Relaxed crystal structures

CrO3 (Ama2), relaxed in HSE06+D3:
{"group": "Ama2", "cell": {"a": 5.679, "b": 8.46, "c": 4.741}, "sites": [["Cr", "4b", 0.25, 0.0991, 0], ["O", "4a", 0, 0, 0.1134], ["O", "4b", 0.25, 0.112, 0.6759], ["O", "4b", 0.25, 0.2679, 0.1242]]}

MgCrO4 (Cmcm), relaxed in HSE06+D3:
{"group": "Cmcm", "cell": {"a": 5.445, "b": 8.227, "c": 6.277}, "sites": [["Mg", "4a", 0, 0, 0], ["Cr", "4c", 0, 0.3601, 0.25], ["O", "8f", 0, 0.2486, 0.0438], ["O", "8g", 0.2485, 0.9745, 0.25]]}

CsCrO3F (Cc), relaxed in HSE06+D3:
{"group": "Cc", "cell": {"a": 8.136, "b": 7.904, "c": 8.172, "beta": 118.68}, "sites": [["Cs", "4a", 0, 0.1414, 0], ["Cr", "4a", 0.0137, 0.3449, 0.5042], ["O", "4a", 0.1005, 0.2257, 0.4093], ["O", "4a", 0.1697, 0.4649, 0.6516], ["O", "4a", 0.4212, 0.2664, 0.0995], ["F", "4a", 0.3397, 0.0278, 0.8332]]}

AgBiCr2O8 (I-4), relaxed in HSE06+D3:
{"group": "I-4", "cell": {"a": 5.036, "c": 11.595}, "sites": [["Ag", "2a", 0, 0, 0], ["Bi", "2c", 0, 0.5, 0.25], ["Cr", "2b", 0, 0, 0.5], ["Cr", "2d", 0, 0.5, 0.75], ["O", "8g", 0.119, 0.2387, 0.4202], ["O", "8g", 0.1291, 0.742, 0.8249]]}

KCrO3F (P1), relaxed in HSE06+D3:
{"group": "P1", "cell": {"a": 5.461, "b": 5.46, "c": 7.433, "alpha": 110.84, "beta": 111.21, "gamma": 89.98}, "sites": [["K", "1a", 0, 0, 0], ["K", "1a", 0.2501, 0.7504, 0.5], ["Cr", "1a", 0.4805, 0.4927, 0.9937], ["Cr", "1a", 0.7438, 0.236, 0.4939], ["O", "1a", 0.335, 0.4725, 0.1384], ["O", "1a", 0.3183, 0.6414, 0.8508], ["O", "1a", 0.4526, 0.0809, 0.3552], ["O", "1a", 0.5144, 0.2074, 0.8572], ["O", "1a", 0.8891, 0.2732, 0.3538], ["O", "1a", 0.9074, 0.0828, 0.6324], ["F", "1a", 0.7174, 0.5537, 0.6543], ["F", "1a", 0.7998, 0.6775, 0.1466]]}

ZnCrO4 (Cmcm), relaxed in HSE06+D3:
{"group": "Cmcm", "cell": {"a": 5.471, "b": 8.253, "c": 6.251}, "sites": [["Zn", "4a", 0, 0, 0], ["Cr", "4c", 0, 0.3607, 0.25], ["O", "8f", 0, 0.2499, 0.0426], ["O", "8g", 0.2493, 0.9755, 0.25]]}

CdCrO4 (Cmcm), relaxed in HSE06+D3:
{"group": "Cmcm", "cell": {"a": 5.649, "b": 8.61, "c": 6.924}, "sites": [["Cd", "4a", 0, 0, 0], ["Cr", "4c", 0, 0.3635, 0.25], ["O", "8f", 0, 0.2585, 0.0606], ["O", "8g", 0.2412, 0.4734, 0.25]]}

HgCrO4 (Cmcm), relaxed in HSE06+D3:
{"group": "Cmcm", "cell": {"a": 5.687, "b": 8.744, "c": 7.065}, "sites": [["Hg", "4a", 0, 0, 0], ["Cr", "4c", 0, 0.3666, 0.25], ["O", "8f", 0, 0.2633, 0.0645], ["O", "8g", 0.2404, 0.4755, 0.25]]}

CaCrO4 (I41/amd), relaxed in HSE06+D3:
{"group": "I4_1/amd", "origin": 2, "cell": {"a": 7.178, "c": 6.219}, "sites": [["Ca", "4a", 0, 0.75, 0.125], ["Cr", "4b", 0, 0.25, 0.375], ["O", "16h", 0, 0.0707, 0.2164]]}
